Relaxed structures from a DFT study of an O vacancy holding one H in amorphous In-Zn oxide (In:Zn = 5:1)

They can include metastable forms and reference structures, such as a clean host or a free molecule. Learned potentials proposed many of the starting structures, and made any amorphous part.

A periodic cell (HIn60O101Zn12, charge +1), relaxed in r2SCAN:
174
Lattice="13.2382 0 0 0 13.2382 0 0 0 13.2382" pbc="T T T"
In 10.027 10.257 0.018
O 7.43 2.006 0.191
In 11.148 1.625 0.325
In 13.116 12.214 0.279
Zn 7.252 8.248 0.373
O 2.034 8.308 0.507
O 12.378 8.483 0.545
Zn 7.903 0.002 0.597
O 5.998 6.753 0.557
In 2.337 10.284 0.642
In 5.394 1.936 0.673
In 5.493 11.054 0.85
O 10.522 6.188 0.965
In 4.003 7.54 0.97
O 5.922 13.115 1.046
O 10.327 3.363 1.11
O 11.336 11.405 1.111
O 1.351 3.418 1.245
In 3.336 4.246 1.419
In 0.674 7.109 1.493
O 9.491 0.672 1.561
O 12.488 0.671 1.68
In 1.427 1.427 1.698
O 2.616 6.093 1.677
O 4.224 9.62 1.686
O 7.935 4.692 1.773
O 3.672 2.197 1.934
O 0.872 11.079 1.902
O 10.011 9.323 2.098
In 8.412 2.623 2.195
Zn 9.672 7.377 2.198
In 12.117 9.708 2.247
O 7.776 7.889 2.285
O 7.159 11.263 2.262
O 13.045 5.557 2.494
In 11.18 4.628 2.577
In 6.567 6.069 2.568
In 10.923 12.774 2.75
O 6.472 1.944 2.83
O 4.867 7.347 3.038
O 4.698 4.664 3.202
In 6.129 13.009 3.225
H 1.583 0.696 3.319
In 8.244 9.796 3.272
O 12.983 8.177 3.448
O 12.487 3.271 3.714
O 10.224 6.208 3.735
O 12.137 11.296 3.748
In 4.577 2.678 3.822
O 9.704 3.427 3.757
In 4.575 9.318 3.798
In 1.045 11.234 3.976
In 0.779 4.62 4.092
O 2.49 9.668 4.135
O 4.872 11.37 4.225
O 10.151 0.54 4.363
O 4.572 0.727 4.484
O 9.522 10.96 4.506
In 4.063 6.164 4.605
O 2.289 3.171 4.729
O 1.988 6.336 4.722
Zn 11.708 7.03 4.708
O 6.707 9.389 4.657
O 6.919 5.884 4.796
In 11.137 2.269 4.885
In 8.915 4.989 4.952
In 1.19 8.322 4.979
O 7.116 13.022 5.105
In 1.364 1.347 5.41
Zn 3.671 12.437 5.369
O 1.78 12.469 5.447
In 11.299 10.34 5.514
O 12.637 1.029 5.72
O 12.891 5.695 5.684
Zn 6.627 7.694 5.682
O 4.524 8 5.65
O 0.209 10.095 5.696
In 9.086 12.617 5.687
O 10.891 8.369 5.825
O 5.09 3.059 5.909
O 7.964 3.314 5.923
In 6.242 11.076 5.896
In 5.809 1.084 6.259
Zn 6.429 4.436 6.266
O 3.717 5.474 6.707
O 9.934 5.464 6.689
In 3.228 3.417 6.897
In 1.585 5.98 6.944
O 4.913 12.491 6.936
O 2.837 1.397 6.963
O 10.96 2.814 6.96
O 7.861 7.912 7.089
O 1.572 8.049 7.099
O 8.002 11.318 7.101
O 11.481 11.649 7.212
O 1.14 3.979 7.341
In 11.847 4.731 7.265
In 0.707 11.291 7.308
O 9.532 0.578 7.393
In 3.626 8.804 7.41
In 9.881 7.425 7.451
O 5.482 9.878 7.547
In 11.745 0.667 7.619
In 8.842 2.62 7.612
O 6.906 1.326 7.988
O 6.539 5.117 8.017
O 2.619 10.664 8.127
O 0.468 13.172 8.107
O 11.866 6.775 8.21
In 7.554 9.555 8.283
O 9.766 9.195 8.741
In 8.024 12.836 8.659
In 2.323 0.617 8.803
In 4.703 5.667 8.761
In 4.65 11.436 8.852
O 4.088 7.614 9.01
In 0.143 7.938 8.977
O 13.158 10.099 8.976
O 3.512 3.925 9.09
In 11.143 10.711 9.164
O 12.272 4.24 9.336
O 1.401 6.187 9.277
O 8.956 3.418 9.536
In 1.23 4.069 9.48
O 9.348 6.546 9.546
O 6.666 11.449 9.551
O 4.202 0.128 9.723
O 11.507 1.14 9.693
Zn 5.81 1.241 9.681
In 7.725 5.282 9.73
O 9.517 11.826 9.751
Zn 11.24 5.909 10.003
O 1.526 2.075 10.091
O 7.251 8.853 10.242
In 1.871 10.44 10.343
O 5.915 2.994 10.449
O 7.733 0.619 10.545
In 10.945 3.101 10.534
O 5.905 6.165 10.525
O 3.997 10.186 10.471
O 1.657 12.582 10.471
In 5.139 8.328 10.734
In 9.653 8.311 10.684
O 1.112 8.514 10.765
In 0.04 0.854 10.962
O 11.668 7.577 10.976
In 3.962 3.337 11.17
In 9.857 13.212 11.187
In 7.426 10.693 11.315
In 7.758 2.549 11.4
In 2.006 6.742 11.435
O 11.03 10.12 11.35
O 2.144 4.498 11.486
O 10.804 4.905 11.706
O 9.791 1.941 11.912
O 7.764 4.675 11.855
Zn 12.763 9.2 11.947
In 3.115 13.126 11.896
O 12.54 2.59 12.096
O 3.895 7.268 12.057
O 4.151 1.568 12.239
O 11.767 13.155 12.162
O 0.836 10.717 12.328
Zn 5.945 5.448 12.361
O 8.841 8.702 12.567
O 8.665 11.853 12.589
O 0.349 6.135 12.745
Zn 11.667 6.715 12.738
O 6.196 9.699 12.683
In 0.482 4.098 12.776
O 1.354 0.476 13.051
O 4.763 4.046 13.107
In 9.274 4.842 13.235
O 3.68 11.672 13.189

A periodic cell (HIn60O101Zn12, charge +1), relaxed in HSE06:
174
Lattice="13.2382 0 0 0 13.2382 0 0 0 13.2382" pbc="T T T"
In 10.008 10.293 0.01
O 7.413 2.002 0.166
In 13.096 12.195 0.241
In 11.147 1.645 0.308
Zn 7.211 8.275 0.396
Zn 7.897 0.005 0.607
In 5.384 1.915 0.598
O 5.973 6.756 0.561
O 2.037 8.33 0.626
O 12.405 8.446 0.578
In 2.327 10.295 0.668
In 5.46 11.088 0.896
O 10.49 6.175 0.97
In 3.992 7.548 0.971
O 10.32 3.366 1.118
O 11.338 11.399 1.101
O 5.915 13.126 1.072
O 1.421 3.357 1.207
In 3.379 4.223 1.439
O 9.508 0.676 1.536
In 0.693 7.072 1.509
O 12.475 0.677 1.65
O 2.644 6.058 1.635
In 1.394 1.387 1.68
O 7.907 4.695 1.746
O 4.221 9.638 1.709
O 0.851 11.097 1.891
O 3.799 2.229 1.952
O 9.996 9.335 2.069
In 8.432 2.639 2.184
Zn 9.668 7.381 2.209
In 12.109 9.692 2.239
O 7.773 7.902 2.283
O 7.176 11.291 2.27
O 13.065 5.518 2.49
In 11.169 4.637 2.587
In 6.567 6.084 2.571
In 10.95 12.796 2.725
O 6.587 1.907 2.881
O 4.861 7.354 3.041
H 1.676 0.611 3.211
O 4.726 4.675 3.235
In 6.17 13.009 3.247
In 8.242 9.816 3.271
O 12.957 8.177 3.475
O 12.425 3.293 3.738
O 10.234 6.217 3.74
O 12.122 11.284 3.727
In 4.761 2.676 3.791
O 9.679 3.447 3.761
In 4.562 9.324 3.805
In 1.034 11.246 3.956
In 0.737 4.6 4.136
O 2.477 9.681 4.127
O 4.89 11.365 4.228
O 10.166 0.518 4.35
O 4.629 0.74 4.477
O 9.512 10.927 4.55
In 4.041 6.181 4.592
O 1.972 6.338 4.712
O 6.708 9.399 4.651
O 2.193 3.151 4.777
O 6.951 5.898 4.789
Zn 11.684 7.042 4.761
In 11.092 2.275 4.901
In 8.927 5.005 4.971
In 1.189 8.333 4.962
O 7.12 13.002 5.134
Zn 3.68 12.458 5.33
O 1.789 12.52 5.36
In 1.331 1.351 5.517
In 11.317 10.356 5.511
O 4.508 8.013 5.642
O 12.601 1.064 5.747
O 12.891 5.697 5.725
Zn 6.652 7.705 5.67
O 0.228 10.122 5.682
In 9.084 12.61 5.679
O 5.115 3.041 5.905
O 10.923 8.404 5.887
In 6.244 11.07 5.905
O 7.996 3.356 5.964
In 5.795 1.054 6.284
Zn 6.441 4.437 6.282
O 3.723 5.459 6.672
O 9.954 5.554 6.667
O 10.927 2.866 6.947
In 3.236 3.411 6.852
In 1.601 5.967 6.922
O 4.9 12.47 6.933
O 2.863 1.399 6.99
O 1.566 8.032 7.076
O 7.866 7.954 7.096
O 7.991 11.313 7.121
O 11.515 11.633 7.218
O 1.174 3.98 7.341
In 11.807 4.768 7.285
In 0.716 11.27 7.313
O 9.551 0.578 7.362
In 3.623 8.805 7.397
In 9.871 7.475 7.482
In 11.753 0.644 7.629
In 8.846 2.599 7.625
O 5.473 9.88 7.554
O 6.921 1.286 7.984
O 6.543 5.145 8.025
O 0.525 13.176 8.016
O 2.614 10.633 8.114
O 11.845 6.823 8.258
In 7.519 9.557 8.315
In 4.696 5.641 8.744
In 8.059 12.816 8.663
In 2.333 0.608 8.814
O 9.723 9.226 8.808
In 0.187 7.941 8.921
In 4.668 11.418 8.861
O 4.062 7.577 8.964
O 13.162 10.087 8.97
O 3.525 3.914 9.07
In 11.16 10.699 9.165
O 12.272 4.27 9.328
O 1.398 6.177 9.255
In 1.233 4.055 9.45
O 8.953 3.433 9.528
O 9.325 6.576 9.576
O 6.705 11.437 9.59
O 4.202 0.089 9.72
Zn 5.831 1.193 9.688
O 11.599 1.214 9.658
In 7.714 5.306 9.739
O 9.656 11.951 9.688
Zn 11.236 5.926 10.027
O 1.532 2.069 10.081
O 7.106 8.823 10.234
In 1.862 10.425 10.346
O 3.973 10.167 10.447
O 7.762 0.63 10.527
O 5.907 2.94 10.465
In 10.955 3.11 10.519
O 5.853 6.118 10.527
O 1.638 12.569 10.458
In 5.067 8.282 10.69
In 9.694 8.316 10.718
O 1.099 8.492 10.742
In 0.043 0.885 10.979
In 3.96 3.324 11.144
O 11.641 7.561 11.057
In 9.819 13.206 11.233
In 7.768 2.555 11.377
O 2.14 4.487 11.437
In 1.985 6.708 11.388
O 11.032 10.118 11.367
In 7.37 10.601 11.366
O 10.78 4.887 11.703
O 7.766 4.674 11.845
O 9.802 1.949 11.892
In 3.081 13.104 11.891
Zn 12.763 9.164 11.965
O 12.547 2.613 12.109
O 3.826 7.312 12.051
O 11.756 13.173 12.148
O 4.093 1.556 12.219
O 0.843 10.693 12.328
Zn 5.947 5.43 12.375
O 8.746 8.832 12.495
O 8.636 11.851 12.562
In 0.546 4.074 12.775
O 0.377 6.104 12.753
Zn 11.69 6.663 12.781
O 6.15 9.728 12.763
O 1.318 0.46 13.021
O 4.745 4.029 13.072
In 9.268 4.827 13.23
O 3.656 11.677 13.196

A periodic cell (HIn60O101Zn12, charge -1), relaxed in r2SCAN:
174
Lattice="13.2382 0 0 0 13.2382 0 0 0 13.2382" pbc="T T T"
In 9.265 4.821 0.014
O 1.421 0.412 0.223
O 7.417 1.986 0.182
In 11.176 1.602 0.323
In 13.11 12.222 0.324
O 2.036 8.233 0.374
Zn 7.265 8.229 0.371
O 12.355 8.434 0.494
O 6.013 6.736 0.56
In 2.301 10.231 0.585
Zn 7.873 13.215 0.608
In 5.398 1.952 0.683
In 5.452 11.036 0.853
O 10.523 6.166 0.964
In 4.016 7.516 0.961
O 5.87 13.105 1.046
O 10.347 3.342 1.113
O 11.279 11.413 1.087
O 1.38 3.346 1.287
In 3.322 4.226 1.442
In 0.666 7.102 1.453
O 9.45 0.65 1.573
O 12.402 0.642 1.747
O 2.628 6.094 1.717
O 4.176 9.591 1.669
O 7.943 4.662 1.782
O 0.707 10.769 1.774
O 3.747 2.222 1.979
In 1.347 1.397 2.138
O 10.013 9.305 2.084
In 8.443 2.59 2.216
Zn 9.678 7.366 2.185
In 12.123 9.691 2.222
O 7.142 11.256 2.237
O 7.781 7.878 2.284
O 13.064 5.541 2.448
In 11.193 4.628 2.575
In 6.573 6.049 2.577
In 10.86 12.713 2.78
O 6.512 1.927 2.856
H 2.417 12.371 2.928
O 4.885 7.362 3.036
O 4.78 4.702 3.189
In 8.254 9.803 3.249
In 6.1 13.01 3.222
O 12.954 8.145 3.429
O 10.224 6.207 3.724
O 12.234 11.33 3.713
In 4.612 2.72 3.846
O 12.502 3.332 3.75
O 9.728 3.422 3.764
In 4.569 9.318 3.798
In 1.227 11.321 3.82
In 0.813 4.688 4.076
O 2.51 9.624 4.144
O 4.879 11.367 4.23
O 10.176 0.566 4.385
O 9.582 11.047 4.377
O 4.577 0.744 4.49
In 4.051 6.169 4.592
O 2.422 3.41 4.707
O 1.994 6.419 4.736
Zn 11.69 7.062 4.698
O 6.742 9.401 4.653
O 6.951 5.891 4.803
In 11.185 2.275 4.899
In 8.938 4.986 4.955
In 1.144 8.367 4.979
In 1.377 1.313 5.067
O 7.135 13.017 5.086
Zn 3.628 12.455 5.344
In 11.36 10.38 5.438
O 1.745 12.415 5.607
O 12.895 5.759 5.655
Zn 6.633 7.699 5.68
O 4.562 7.997 5.658
O 0.212 10.102 5.694
In 9.108 12.62 5.682
O 12.699 1.109 5.804
O 10.831 8.427 5.764
O 5.094 3.055 5.942
O 7.971 3.329 5.921
In 6.246 11.088 5.882
In 5.828 1.082 6.243
Zn 6.431 4.444 6.257
O 3.721 5.479 6.709
O 9.969 5.493 6.676
In 3.151 3.423 6.826
O 2.661 1.438 6.873
In 1.607 6.037 6.938
O 4.921 12.499 6.896
O 10.95 2.854 6.962
O 7.864 7.919 7.091
O 1.59 8.091 7.128
O 8.021 11.321 7.08
O 11.444 11.682 7.148
In 11.898 4.75 7.244
In 0.727 11.35 7.27
O 9.524 0.599 7.376
O 1.074 4.078 7.351
In 9.9 7.453 7.424
In 3.637 8.828 7.409
O 5.488 9.901 7.538
In 11.732 0.687 7.602
In 8.855 2.642 7.611
O 6.933 1.345 7.966
O 6.561 5.111 8.014
O 11.892 6.814 8.179
O 2.618 10.707 8.159
In 7.557 9.567 8.277
O 0.347 13.117 8.381
In 8.038 12.852 8.647
In 4.706 5.633 8.737
O 9.768 9.209 8.724
In 2.312 0.66 8.759
In 4.654 11.481 8.835
O 13.153 10.126 8.945
O 4.125 7.593 8.965
In 0.163 7.973 8.985
O 3.496 3.906 9.068
In 11.152 10.731 9.106
O 12.252 4.264 9.341
O 1.409 6.217 9.327
O 4.219 0.204 9.549
O 8.947 3.43 9.546
In 1.224 4.107 9.489
O 9.359 6.561 9.531
O 6.683 11.46 9.529
Zn 5.792 1.301 9.615
O 11.374 1.178 9.66
In 7.74 5.289 9.733
O 9.546 11.849 9.723
O 1.455 2.095 10.044
Zn 11.251 5.922 9.971
O 7.252 8.86 10.236
In 1.911 10.502 10.348
O 5.923 3.024 10.432
O 4.042 10.155 10.414
O 7.751 0.63 10.53
O 5.918 6.157 10.506
In 10.936 3.126 10.56
O 1.737 12.667 10.562
In 13.191 0.782 10.738
In 5.14 8.302 10.697
In 9.685 8.323 10.67
O 1.147 8.557 10.756
O 11.703 7.571 10.948
In 3.967 3.337 11.16
In 9.845 13.218 11.187
O 11.008 10.103 11.323
In 7.384 10.696 11.311
In 7.751 2.546 11.401
O 2.166 4.476 11.494
In 1.99 6.767 11.483
O 10.764 4.928 11.7
O 9.791 1.94 11.94
O 7.756 4.67 11.864
Zn 12.768 9.214 11.927
O 3.933 7.215 12.038
O 12.552 2.542 12.055
O 11.809 13.132 12.112
In 2.983 13.208 12.149
O 4.207 1.548 12.196
Zn 5.924 5.45 12.347
O 0.818 10.753 12.267
O 8.86 8.654 12.564
O 8.645 11.845 12.569
O 0.345 6.051 12.737
Zn 11.676 6.672 12.713
O 6.215 9.687 12.708
In 0.543 3.994 12.803
O 4.748 4.048 13.103
O 3.689 11.538 13.054
In 10.018 10.238 13.233

A periodic cell (HIn60O101Zn12, charge -1), relaxed in HSE06:
174
Lattice="13.2382 0 0 0 13.2382 0 0 0 13.2382" pbc="T T T"
In 9.259 4.805 0.007
O 7.399 1.989 0.15
O 1.397 0.392 0.284
In 11.169 1.624 0.302
In 13.093 12.218 0.307
Zn 7.229 8.262 0.385
O 2.042 8.257 0.463
O 12.389 8.402 0.527
In 5.386 1.931 0.597
O 5.993 6.739 0.558
In 2.293 10.245 0.637
Zn 7.873 13.229 0.599
In 5.425 11.066 0.9
O 10.492 6.161 0.956
In 4.009 7.524 0.957
O 10.344 3.351 1.117
O 11.278 11.423 1.085
O 5.875 13.118 1.066
O 1.43 3.306 1.261
In 3.354 4.204 1.461
In 0.69 7.072 1.461
O 9.455 0.665 1.56
O 12.368 0.665 1.726
O 2.658 6.065 1.682
O 4.181 9.596 1.692
O 7.92 4.661 1.758
O 0.685 10.795 1.784
O 3.87 2.256 1.983
O 10.004 9.322 2.048
In 1.253 1.403 2.179
In 8.463 2.604 2.214
Zn 9.679 7.376 2.19
In 12.122 9.685 2.213
O 7.156 11.278 2.243
O 7.782 7.89 2.27
O 13.07 5.531 2.457
In 11.183 4.639 2.58
In 6.578 6.062 2.577
In 10.874 12.737 2.768
O 6.617 1.893 2.913
O 4.885 7.359 3.038
H 2.488 12.284 2.992
O 4.798 4.706 3.228
In 8.254 9.821 3.242
In 6.144 13.008 3.236
O 12.932 8.157 3.455
O 10.229 6.215 3.722
O 12.216 11.325 3.703
In 4.782 2.705 3.813
O 12.461 3.347 3.753
O 9.716 3.442 3.768
In 4.564 9.31 3.804
In 1.215 11.309 3.836
In 0.775 4.681 4.109
O 2.512 9.614 4.169
O 4.91 11.347 4.218
O 10.197 0.551 4.39
O 9.571 11.027 4.405
O 4.612 0.741 4.47
In 4.041 6.18 4.583
O 6.755 9.4 4.647
O 2.336 3.396 4.731
O 1.989 6.419 4.726
Zn 11.667 7.075 4.734
O 6.984 5.896 4.793
In 11.165 2.283 4.909
In 8.953 5.001 4.973
In 1.138 8.365 4.971
In 1.369 1.31 5.074
O 7.136 12.996 5.111
Zn 3.628 12.438 5.275
In 11.371 10.392 5.433
O 1.744 12.421 5.604
O 12.895 5.768 5.682
Zn 6.661 7.7 5.672
O 4.564 7.995 5.656
O 0.224 10.113 5.685
In 9.104 12.614 5.678
O 12.695 1.154 5.826
O 10.853 8.457 5.812
O 5.109 3.027 5.931
In 6.251 11.072 5.884
O 8.008 3.371 5.961
In 5.792 1.035 6.262
Zn 6.439 4.429 6.273
O 3.726 5.457 6.679
O 9.998 5.572 6.653
In 3.145 3.412 6.777
O 2.654 1.441 6.875
O 10.928 2.9 6.942
In 1.626 6.027 6.912
O 4.901 12.458 6.872
O 7.875 7.95 7.101
O 1.591 8.069 7.112
O 8.012 11.311 7.096
O 11.451 11.676 7.137
In 11.875 4.78 7.256
In 0.757 11.338 7.264
O 9.542 0.596 7.355
O 1.094 4.097 7.353
In 3.637 8.826 7.394
In 9.897 7.496 7.451
O 5.481 9.898 7.544
In 11.744 0.664 7.596
In 8.864 2.616 7.621
O 6.943 1.3 7.943
O 6.559 5.136 8.017
O 11.879 6.856 8.221
O 2.616 10.671 8.16
In 7.524 9.563 8.304
O 0.365 13.09 8.367
In 8.065 12.827 8.648
In 4.697 5.608 8.72
In 2.311 0.659 8.755
O 9.736 9.232 8.782
In 4.668 11.464 8.838
O 4.094 7.558 8.923
In 0.203 7.98 8.949
O 13.15 10.113 8.927
O 3.501 3.897 9.053
In 11.168 10.724 9.084
O 12.248 4.287 9.33
O 1.399 6.213 9.335
O 4.222 0.185 9.484
O 8.943 3.449 9.532
In 1.225 4.101 9.462
O 11.416 1.23 9.625
Zn 5.809 1.267 9.599
O 9.342 6.59 9.566
O 6.715 11.449 9.568
In 7.729 5.317 9.735
O 9.653 11.93 9.676
O 1.435 2.092 10.011
Zn 11.248 5.934 9.989
O 7.102 8.831 10.22
O 5.913 2.974 10.444
O 4.02 10.153 10.406
In 1.909 10.504 10.364
O 7.791 0.653 10.493
In 10.942 3.136 10.544
O 5.869 6.109 10.503
O 1.727 12.676 10.581
In 13.182 0.796 10.719
In 5.066 8.268 10.652
In 9.748 8.333 10.7
O 1.14 8.552 10.746
O 11.693 7.551 11.017
In 3.964 3.327 11.134
In 9.83 13.225 11.196
O 11.03 10.101 11.343
In 7.761 2.554 11.372
In 1.968 6.738 11.443
In 7.353 10.604 11.352
O 2.16 4.454 11.453
O 10.754 4.908 11.7
O 9.8 1.948 11.921
O 7.761 4.67 11.851
O 3.874 7.247 12.028
Zn 12.782 9.194 11.954
O 12.561 2.552 12.057
O 11.809 13.149 12.094
O 4.147 1.53 12.166
In 2.925 13.198 12.201
O 0.834 10.746 12.283
Zn 5.927 5.433 12.356
O 8.76 8.814 12.473
O 8.628 11.86 12.532
O 0.378 6.019 12.747
Zn 11.703 6.627 12.748
In 0.594 3.964 12.794
O 6.175 9.723 12.778
O 4.727 4.031 13.069
O 3.664 11.554 13.102
In 10.006 10.294 13.217

A periodic cell (HIn60O101Zn12, charge +1), relaxed in r2SCAN:
174
Lattice="13.2382 0 0 0 13.2382 0 0 0 13.2382" pbc="T T T"
In 9.216 4.851 0.004
O 7.449 2.031 0.171
In 11.08 1.625 0.34
In 13.166 12.187 0.272
Zn 7.244 8.277 0.36
O 2.033 8.275 0.467
O 12.38 8.464 0.53
Zn 7.889 0.019 0.555
In 5.427 1.942 0.594
O 6.011 6.764 0.552
In 2.354 10.249 0.614
In 5.479 11.078 0.846
O 10.496 6.19 0.948
In 4.008 7.53 0.963
O 5.931 13.136 1.045
O 10.268 3.363 1.115
O 11.368 11.474 1.129
O 1.49 3.303 1.362
In 3.407 4.249 1.462
In 0.667 7.094 1.477
O 9.438 0.642 1.589
O 2.624 6.084 1.693
O 4.222 9.615 1.668
O 7.926 4.692 1.796
In 1.814 1.281 1.942
O 0.853 11.007 1.867
O 12.263 0.849 1.965
O 3.858 2.205 1.976
O 10.024 9.364 2.054
In 8.438 2.622 2.227
Zn 9.696 7.411 2.179
In 12.148 9.705 2.22
O 7.794 7.911 2.259
O 7.145 11.263 2.253
O 13.043 5.471 2.389
H 12.445 1.631 2.55
In 11.143 4.64 2.559
In 6.583 6.093 2.573
In 10.702 12.639 2.849
O 6.584 1.91 2.905
O 4.874 7.357 3.033
O 4.759 4.684 3.209
In 8.242 9.805 3.248
In 6.174 13.002 3.238
O 12.976 8.132 3.413
O 12.487 3.141 3.571
O 10.214 6.228 3.714
O 12.158 11.287 3.727
In 4.769 2.7 3.838
O 9.733 3.456 3.786
In 4.58 9.328 3.787
In 1.069 11.258 3.93
In 0.778 4.559 3.988
O 2.489 9.665 4.081
O 4.881 11.37 4.232
O 10.127 0.573 4.437
O 9.562 11.075 4.364
O 4.618 0.738 4.49
In 4.045 6.17 4.592
O 2.297 3.231 4.714
O 1.965 6.331 4.679
Zn 11.701 7.016 4.71
O 6.734 9.396 4.657
O 6.932 5.895 4.799
In 11.154 2.284 4.91
In 1.196 8.323 4.932
In 8.917 5.008 4.966
O 7.147 12.991 5.137
In 1.396 1.317 5.193
O 1.793 12.439 5.443
Zn 3.689 12.461 5.372
In 11.315 10.339 5.467
O 12.857 5.617 5.587
O 4.525 8.007 5.636
Zn 6.631 7.697 5.678
O 0.217 10.084 5.663
O 12.687 1.096 5.753
O 10.851 8.384 5.774
In 9.125 12.607 5.77
O 5.096 3.051 5.944
O 7.968 3.327 5.939
In 6.251 11.076 5.905
In 5.838 1.072 6.274
Zn 6.43 4.442 6.282
O 3.695 5.457 6.68
O 9.961 5.479 6.683
O 2.745 1.387 6.915
In 3.174 3.395 6.858
In 1.566 5.967 6.872
O 4.92 12.492 6.948
O 10.958 2.818 6.98
O 7.87 7.914 7.081
O 1.569 8.028 7.067
O 8.022 11.297 7.117
O 11.378 11.664 7.134
In 11.875 4.721 7.258
In 0.747 11.279 7.258
O 1.082 4.015 7.358
In 9.89 7.437 7.441
In 3.625 8.801 7.394
O 9.539 0.594 7.465
O 5.482 9.879 7.549
In 11.763 0.694 7.631
In 8.839 2.625 7.632
O 6.91 1.317 8.01
O 6.53 5.144 8.018
O 2.624 10.653 8.118
O 11.894 6.784 8.166
O 0.412 13.092 8.152
In 7.541 9.536 8.296
In 4.67 5.652 8.742
O 9.769 9.199 8.743
In 8.02 12.822 8.691
In 2.267 0.622 8.777
O 13.152 10.091 8.916
In 4.655 11.436 8.866
O 4.073 7.607 8.987
In 0.176 7.933 8.95
O 3.485 3.911 9.067
In 11.152 10.725 9.106
O 12.253 4.258 9.35
O 1.412 6.193 9.311
O 8.945 3.443 9.548
In 1.216 4.091 9.499
O 9.356 6.571 9.534
O 6.677 11.427 9.578
O 4.16 0.128 9.706
Zn 5.777 1.225 9.673
O 11.512 1.15 9.737
In 7.719 5.326 9.726
O 9.547 11.827 9.757
Zn 11.238 5.915 9.972
O 1.49 2.083 10.077
O 7.2 8.815 10.232
In 1.852 10.455 10.32
O 5.885 2.964 10.455
O 5.872 6.154 10.505
O 3.974 10.189 10.474
O 1.619 12.604 10.493
O 7.739 0.622 10.556
In 10.948 3.13 10.568
In 5.107 8.319 10.714
In 9.705 8.325 10.685
O 1.113 8.52 10.75
In 0.029 0.902 11.022
O 11.687 7.557 10.975
In 3.944 3.341 11.159
In 9.87 13.23 11.175
O 11.075 10.127 11.341
In 7.456 10.631 11.339
In 7.756 2.568 11.363
In 1.985 6.731 11.449
O 2.144 4.471 11.51
O 10.729 4.938 11.698
O 7.729 4.691 11.841
O 9.781 1.951 11.909
Zn 12.777 9.165 11.937
In 3.062 13.133 11.914
O 3.892 7.241 12.05
O 12.53 2.632 12.168
O 4.082 1.581 12.253
Zn 5.912 5.469 12.344
O 0.851 10.702 12.311
O 11.766 13.204 12.262
O 8.795 8.836 12.502
O 8.684 11.874 12.575
Zn 11.677 6.613 12.705
O 6.164 9.709 12.691
O 0.353 6.068 12.759
In 0.594 4.022 12.927
O 4.773 4.048 13.098
O 1.326 0.483 13.164
In 10.073 10.313 13.234
O 3.657 11.7 13.217
